Relaxed structures from a DFT study of these cases:
- an inhibitor layer of aniline (bound by aniline → aniline*) on bare Pt(111)
- a full inhibitor layer of aniline (bound by aniline → aniline*) on bare Pt(111)

They can include metastable forms and reference structures, such as a clean host or a free molecule. Learned potentials proposed many of the starting structures, and made any amorphous part.

A slab (C42H49N7Pt100), relaxed in r2SCAN+rVV10 with the first 50 atoms held:
198
Lattice="13.878 0 0 -6.939 12.0187 0 0 0 25" pbc="T T F"
Pt 0 1.602 6
Pt 2.776 1.602 6
Pt 5.551 1.602 6
Pt 8.327 1.602 6
Pt 11.102 1.602 6
Pt -1.388 4.006 6
Pt 1.388 4.006 6
Pt 4.163 4.006 6
Pt 6.939 4.006 6
Pt 9.715 4.006 6
Pt -2.776 6.41 6
Pt 0 6.41 6
Pt 2.776 6.41 6
Pt 5.551 6.41 6
Pt 8.327 6.41 6
Pt -4.163 8.814 6
Pt -1.388 8.814 6
Pt 1.388 8.814 6
Pt 4.163 8.814 6
Pt 6.939 8.814 6
Pt -5.551 11.217 6
Pt -2.776 11.217 6
Pt 0 11.217 6
Pt 2.776 11.217 6
Pt 5.551 11.217 6
Pt 1.388 0.801 8.266
Pt 4.163 0.801 8.266
Pt 6.939 0.801 8.266
Pt 9.715 0.801 8.266
Pt 12.49 0.801 8.266
Pt 0 3.205 8.266
Pt 2.776 3.205 8.266
Pt 5.551 3.205 8.266
Pt 8.327 3.205 8.266
Pt 11.102 3.205 8.266
Pt -1.388 5.609 8.266
Pt 1.388 5.609 8.266
Pt 4.163 5.609 8.266
Pt 6.939 5.609 8.266
Pt 9.715 5.609 8.266
Pt -2.776 8.012 8.266
Pt 0 8.012 8.266
Pt 2.776 8.012 8.266
Pt 5.551 8.012 8.266
Pt 8.327 8.012 8.266
Pt -4.163 10.416 8.266
Pt -1.388 10.416 8.266
Pt 1.388 10.416 8.266
Pt 4.163 10.416 8.266
Pt 6.939 10.416 8.266
Pt -1.36 2.385 10.513
Pt 1.398 2.375 10.543
Pt 4.183 2.377 10.488
Pt 6.963 2.38 10.511
Pt 9.729 2.385 10.522
Pt -2.75 4.793 10.491
Pt 2.789 4.79 10.5
Pt 5.572 4.806 10.505
Pt 8.357 4.797 10.5
Pt -4.142 7.216 10.524
Pt -1.36 7.195 10.53
Pt 1.398 7.194 10.521
Pt 4.189 7.197 10.529
Pt -5.537 9.597 10.513
Pt -2.769 9.595 10.526
Pt 0.026 9.607 10.497
Pt 2.802 9.602 10.498
Pt 5.57 9.599 10.505
Pt -6.925 12.017 10.533
Pt -4.138 11.999 10.513
Pt -1.355 11.996 10.509
Pt 4.183 11.997 10.517
Pt 8.358 0 10.556
Pt 0.025 4.809 10.553
Pt 6.946 7.188 10.551
Pt 4.208 3.951 12.739
Pt 6.996 3.969 12.746
Pt 11.145 1.55 12.779
Pt 2.852 1.559 12.823
Pt 5.585 1.563 12.802
Pt -1.365 3.955 12.783
Pt 1.46 3.956 12.809
Pt 9.77 3.983 12.792
Pt -2.734 6.357 12.79
Pt 2.825 6.372 12.778
Pt 8.393 6.363 12.795
Pt -4.094 8.784 12.85
Pt -1.32 8.8 12.774
Pt 1.447 8.797 12.773
Pt 4.199 8.789 12.823
Pt 6.969 8.805 12.793
Pt -5.499 11.193 12.777
Pt -2.708 11.207 12.796
Pt 0.039 11.162 12.821
Pt 2.836 11.153 12.83
Pt 5.582 11.162 12.805
Pt 8.381 1.526 12.858
Pt 0.07 1.556 12.881
Pt 0.053 6.336 12.874
Pt 5.624 6.381 12.866
H 12.671 1.562 15.047
N -0.194 1.687 15.039
N 8.191 1.851 14.985
H 8.37 2.856 14.992
N 5.409 6.23 15.002
N -0.025 6.666 14.99
H -0.821 7.309 15.001
N -4.351 8.922 14.981
H -5.052 9.664 15.03
H 7.192 1.693 15.11
H 3.663 3.061 15.096
H 4.799 5.406 15.104
H 0.011 2.668 15.22
H 4.874 7.067 15.223
H 0.816 7.221 15.196
H 9.075 8.035 15.195
H -2.232 5.212 15.419
H 2.435 9.142 15.36
H 10.667 2.429 15.631
H 6.059 11.198 15.584
H -3.331 11.308 15.567
H 6.595 3.985 15.653
N 3.713 3.823 15.771
H 2.854 4.358 15.775
C 6.56 6.108 15.827
C -3.259 9.178 15.851
C 0.441 0.828 15.982
C 8.972 1.169 15.955
C -0.197 5.645 15.965
C 7.068 4.845 16.113
C -1.43 5.016 16.128
H 6.763 8.214 16.105
N 1.922 8.686 16.113
C -2.849 10.485 16.09
C 10.266 1.607 16.221
C 6.882 11.564 16.196
H 5.1 1.669 16.317
H -2.984 7.104 16.303
H 1.028 9.141 16.259
C 7.146 7.237 16.382
H 4.548 8.924 16.416
H 0.488 11.781 16.414
C -2.645 8.114 16.503
H 1.887 2.301 16.553
C 8.423 0.111 16.666
C 1.508 1.304 16.738
H 1.792 5.888 16.709
C 0.855 5.355 16.83
C 4.312 3.544 16.99
C 8.13 4.71 16.995
C -1.849 10.716 17.021
C 5.078 2.381 17.141
C 10.998 0.996 17.231
H 8.499 3.72 17.245
C -1.616 4.162 17.207
C 7.429 10.789 17.211
H -1.568 11.734 17.249
C 8.201 7.097 17.277
C 2.645 8.423 17.27
C 4.039 8.54 17.298
H 11.289 3.717 17.368
C -1.638 8.355 17.427
H 7.012 9.811 17.413
H 12.002 1.337 17.451
C 8.696 5.835 17.587
C 2.054 0.516 17.741
H 8.646 7.979 17.726
C -1.239 9.661 17.695
C 2.218 11.539 17.685
C 0.672 4.465 17.881
H 3.709 5.393 17.929
H -1.187 7.513 17.943
C 4.267 4.468 18.041
C -5.398 11.267 17.988
C 3.507 11.973 17.969
C -0.571 3.876 18.082
H 2.882 0.899 18.326
C 5.8 2.166 18.306
H 9.518 5.73 18.286
H 1.789 10.73 18.261
H 6.416 1.277 18.403
H 0.911 7.878 18.414
C 1.987 7.994 18.432
H -0.477 9.86 18.44
H 1.498 4.249 18.55
C 4.744 8.238 18.458
H 5.822 8.326 18.468
H -4.976 10.652 18.775
H 4.08 11.497 18.755
H -0.725 3.198 18.913
C 4.977 4.23 19.208
C 5.754 3.085 19.349
C 2.698 7.712 19.588
C 4.084 7.831 19.612
H 4.936 4.964 20.005
H 6.322 2.914 20.255
H 2.163 7.389 20.474
H 4.642 7.614 20.513

A slab (C42H49N7Pt100), relaxed in r2SCAN+rVV10 with the first 50 atoms held:
198
Lattice="13.878 0 0 -6.939 12.0187 0 0 0 25" pbc="T T F"
Pt 0 1.602 6
Pt 2.776 1.602 6
Pt 5.551 1.602 6
Pt 8.327 1.602 6
Pt 11.102 1.602 6
Pt -1.388 4.006 6
Pt 1.388 4.006 6
Pt 4.163 4.006 6
Pt 6.939 4.006 6
Pt 9.715 4.006 6
Pt -2.776 6.41 6
Pt 0 6.41 6
Pt 2.776 6.41 6
Pt 5.551 6.41 6
Pt 8.327 6.41 6
Pt -4.163 8.814 6
Pt -1.388 8.814 6
Pt 1.388 8.814 6
Pt 4.163 8.814 6
Pt 6.939 8.814 6
Pt -5.551 11.217 6
Pt -2.776 11.217 6
Pt 0 11.217 6
Pt 2.776 11.217 6
Pt 5.551 11.217 6
Pt 1.388 0.801 8.266
Pt 4.163 0.801 8.266
Pt 6.939 0.801 8.266
Pt 9.715 0.801 8.266
Pt 12.49 0.801 8.266
Pt 0 3.205 8.266
Pt 2.776 3.205 8.266
Pt 5.551 3.205 8.266
Pt 8.327 3.205 8.266
Pt 11.102 3.205 8.266
Pt -1.388 5.609 8.266
Pt 1.388 5.609 8.266
Pt 4.163 5.609 8.266
Pt 6.939 5.609 8.266
Pt 9.715 5.609 8.266
Pt -2.776 8.012 8.266
Pt 0 8.012 8.266
Pt 2.776 8.012 8.266
Pt 5.551 8.012 8.266
Pt 8.327 8.012 8.266
Pt -4.163 10.416 8.266
Pt -1.388 10.416 8.266
Pt 1.388 10.416 8.266
Pt 4.163 10.416 8.266
Pt 6.939 10.416 8.266
Pt -0.005 0.017 10.507
Pt 2.78 0.004 10.508
Pt 8.316 0.005 10.502
Pt 11.092 0.015 10.494
Pt 1.373 2.407 10.539
Pt 4.151 2.403 10.482
Pt 6.929 2.413 10.486
Pt 9.717 2.425 10.513
Pt -0.014 4.824 10.504
Pt 2.755 4.815 10.489
Pt 5.544 4.82 10.511
Pt 8.343 4.813 10.541
Pt 11.088 4.811 10.54
Pt -4.174 7.228 10.533
Pt -1.398 7.229 10.512
Pt 1.38 7.237 10.523
Pt 4.172 7.207 10.538
Pt 6.918 7.208 10.543
Pt -5.549 9.609 10.516
Pt -2.776 9.614 10.527
Pt 2.766 9.62 10.527
Pt 5.548 9.627 10.486
Pt -1.379 12.007 10.497
Pt -1.369 2.411 10.561
Pt 0.031 9.608 10.579
Pt 2.772 1.616 12.797
Pt 5.527 1.621 12.763
Pt 8.292 1.616 12.758
Pt 11.069 1.624 12.782
Pt 1.368 4.045 12.8
Pt 4.118 3.989 12.754
Pt 6.9 4.006 12.766
Pt -1.402 4.061 12.823
Pt -2.772 6.449 12.805
Pt -0.021 6.43 12.787
Pt 2.733 6.422 12.762
Pt 8.287 6.442 12.803
Pt -1.396 8.845 12.825
Pt -4.211 8.857 12.844
Pt 4.161 8.856 12.765
Pt 6.897 8.859 12.798
Pt 5.519 11.235 12.776
Pt -5.568 11.251 12.75
Pt -2.777 11.257 12.793
Pt -0.029 11.263 12.831
Pt 2.763 11.279 12.788
Pt -0.043 1.655 12.884
Pt 9.667 4.058 12.89
Pt 5.494 6.433 12.885
Pt 1.38 8.888 12.951
H 5.75 5.042 14.942
H -0.149 0.286 14.995
N 0.181 1.255 15.001
N 9.723 3.77 15.023
N 5.573 6.046 15.026
H 2.481 7.908 14.977
N -4.058 8.823 14.989
H 4.1 9.937 15.047
H 7.923 0.651 15.139
H 1.195 1.225 15.098
H 5.688 1.435 15.052
H 9.288 2.846 15.136
H -1.137 7.62 15.136
N 1.759 8.623 15.089
H -3.051 8.953 15.063
H 10.727 3.67 15.157
H 3.237 4.771 15.162
H -4.276 7.853 15.214
H 6.446 6.476 15.317
H 0.92 8.143 15.446
H 11.473 1.355 15.546
H -3.277 11.283 15.719
C -4.758 9.722 15.843
C 3.365 5.528 15.934
H -0.584 6.244 15.899
C 3.483 10.162 15.917
C -0.425 2 16.049
H 7.298 3.648 16.046
C 9.173 4.676 15.976
C 4.527 6.297 15.963
N -0.728 7.242 15.995
C 2.215 9.6 16.033
N 8.106 1.058 16.057
C 5.757 1.62 16.127
H -2.937 5.884 16.087
H 7.488 8.371 16.081
H 3.769 2.36 16.235
C -4.204 10.954 16.183
C 12.079 1.917 16.255
C 7.907 9.321 16.389
C 7.891 4.454 16.461
C 9.944 5.721 16.482
H -1.736 9.646 16.459
H 8.797 0.517 16.561
H 1.438 2.812 16.732
C 6.968 1.38 16.787
C 4.668 2.141 16.805
H 1.466 5.169 16.838
H 4.962 11.392 16.836
C 0.37 2.746 16.912
C 2.379 5.749 16.887
C 4.691 7.277 16.938
H 5.592 7.877 16.944
C 3.972 10.969 16.934
C -4.841 11.744 17.131
C -1.227 7.692 17.209
C 1.44 9.88 17.153
C -1.739 8.992 17.327
H 0.459 9.442 17.257
C 7.278 10.118 17.335
H 2.554 0.661 17.427
C 11.512 2.543 17.358
H 10.442 2.468 17.524
C 7.392 5.244 17.489
C 9.43 6.523 17.495
C -6.034 11.329 17.717
H 6.348 9.788 17.784
H 6.402 5.039 17.88
C 2.547 6.713 17.877
H -3.851 7.334 17.893
C 3.709 7.473 17.899
C -0.205 3.369 18.012
C 8.157 6.283 18.006
C 3.215 11.224 18.075
C 7.026 1.607 18.168
C 4.733 2.385 18.175
C -1.573 3.266 18.244
C 1.94 10.674 18.177
H -0.756 5.893 18.272
C -1.144 6.9 18.358
H -6.52 11.951 18.461
H 1.765 6.891 18.606
H 3.84 8.248 18.646
C -2.172 9.472 18.556
H -2.562 10.481 18.618
H 7.957 1.434 18.698
H 3.884 2.8 18.707
H 0.426 3.925 18.697
C 5.917 2.094 18.848
H 7.768 6.906 18.803
H 3.615 11.848 18.867
H 1.324 10.859 19.049
H -2.024 3.754 19.1
C -1.574 7.388 19.583
C -2.097 8.674 19.693
H 5.99 2.274 19.915
H -1.508 6.753 20.459
H -2.436 9.05 20.65

A slab (C12H14N2Pt100), relaxed in r2SCAN+rVV10 with the first 50 atoms held:
128
Lattice="13.878 0 0 -6.939 12.0187 0 0 0 25" pbc="T T F"
Pt 0 1.602 6
Pt 2.776 1.602 6
Pt 5.551 1.602 6
Pt 8.327 1.602 6
Pt 11.102 1.602 6
Pt -1.388 4.006 6
Pt 1.388 4.006 6
Pt 4.163 4.006 6
Pt 6.939 4.006 6
Pt 9.715 4.006 6
Pt -2.776 6.41 6
Pt 0 6.41 6
Pt 2.776 6.41 6
Pt 5.551 6.41 6
Pt 8.327 6.41 6
Pt -4.163 8.814 6
Pt -1.388 8.814 6
Pt 1.388 8.814 6
Pt 4.163 8.814 6
Pt 6.939 8.814 6
Pt -5.551 11.217 6
Pt -2.776 11.217 6
Pt 0 11.217 6
Pt 2.776 11.217 6
Pt 5.551 11.217 6
Pt 1.388 0.801 8.266
Pt 4.163 0.801 8.266
Pt 6.939 0.801 8.266
Pt 9.715 0.801 8.266
Pt 12.49 0.801 8.266
Pt 0 3.205 8.266
Pt 2.776 3.205 8.266
Pt 5.551 3.205 8.266
Pt 8.327 3.205 8.266
Pt 11.102 3.205 8.266
Pt -1.388 5.609 8.266
Pt 1.388 5.609 8.266
Pt 4.163 5.609 8.266
Pt 6.939 5.609 8.266
Pt 9.715 5.609 8.266
Pt -2.776 8.012 8.266
Pt 0 8.012 8.266
Pt 2.776 8.012 8.266
Pt 5.551 8.012 8.266
Pt 8.327 8.012 8.266
Pt -4.163 10.416 8.266
Pt -1.388 10.416 8.266
Pt 1.388 10.416 8.266
Pt 4.163 10.416 8.266
Pt 6.939 10.416 8.266
Pt 11.082 0.009 10.535
Pt -1.363 2.387 10.48
Pt 1.422 2.377 10.507
Pt 4.19 2.369 10.504
Pt 6.947 2.393 10.485
Pt 0.037 4.789 10.482
Pt 2.788 4.797 10.476
Pt 5.539 4.81 10.493
Pt -1.391 7.181 10.522
Pt 1.393 7.243 10.516
Pt 6.955 7.194 10.537
Pt 4.158 7.255 10.53
Pt -5.53 9.59 10.546
Pt -2.797 9.589 10.527
Pt 0.019 9.613 10.521
Pt 5.533 9.606 10.52
Pt -6.922 11.999 10.484
Pt -4.13 11.998 10.504
Pt 8.355 0.002 10.563
Pt 9.73 2.466 10.553
Pt -2.764 4.817 10.559
Pt 8.335 4.827 10.562
Pt 9.713 7.192 10.558
Pt 2.769 9.642 10.572
Pt -1.325 11.969 10.566
Pt -1.276 3.954 12.747
Pt 2.782 6.317 12.738
Pt -1.383 8.821 12.721
Pt 0.069 1.585 12.799
Pt 2.815 1.555 12.81
Pt 5.561 1.568 12.807
Pt 8.323 1.683 12.765
Pt 11.189 1.683 12.791
Pt 1.445 3.938 12.811
Pt 4.154 3.953 12.792
Pt 6.861 3.956 12.752
Pt 0.072 6.31 12.785
Pt 5.462 6.396 12.786
Pt 6.887 8.855 12.765
Pt -5.508 11.203 12.796
Pt -2.756 11.2 12.808
Pt 5.643 11.264 12.757
Pt -2.65 6.391 12.871
Pt 8.176 6.393 12.899
Pt 1.339 8.718 12.868
Pt -4.147 8.755 12.943
Pt 4.127 8.848 12.93
Pt 2.857 11.376 12.905
Pt 9.73 4.035 12.954
Pt 0.038 11.194 12.969
C 9.626 4.83 14.93
C 8.427 5.688 14.933
C -2.91 6.978 14.921
C 8.494 7.112 14.933
C -4.113 7.844 14.879
C 0.994 9.218 14.925
C 3.525 9.326 14.919
C 0.835 10.691 14.891
C 3.372 10.792 14.929
C 2.099 11.435 14.941
C -2.994 5.56 15.118
C 2.27 8.591 15.116
H 7.501 5.219 15.249
H 4.237 11.364 15.249
H 8.987 0.45 15.268
H -2.006 7.452 15.291
H 7.619 7.667 15.256
H 0.138 8.664 15.301
H -1.93 3.887 15.461
H -1.037 5.298 15.517
H 1.533 6.76 15.522
H 3.202 6.839 15.455
H -4.061 8.727 15.518
H 4.345 8.959 15.538
H 0.045 11.079 15.536
H 9.54 3.943 15.558
N -1.948 4.881 15.665
N 2.347 7.346 15.659
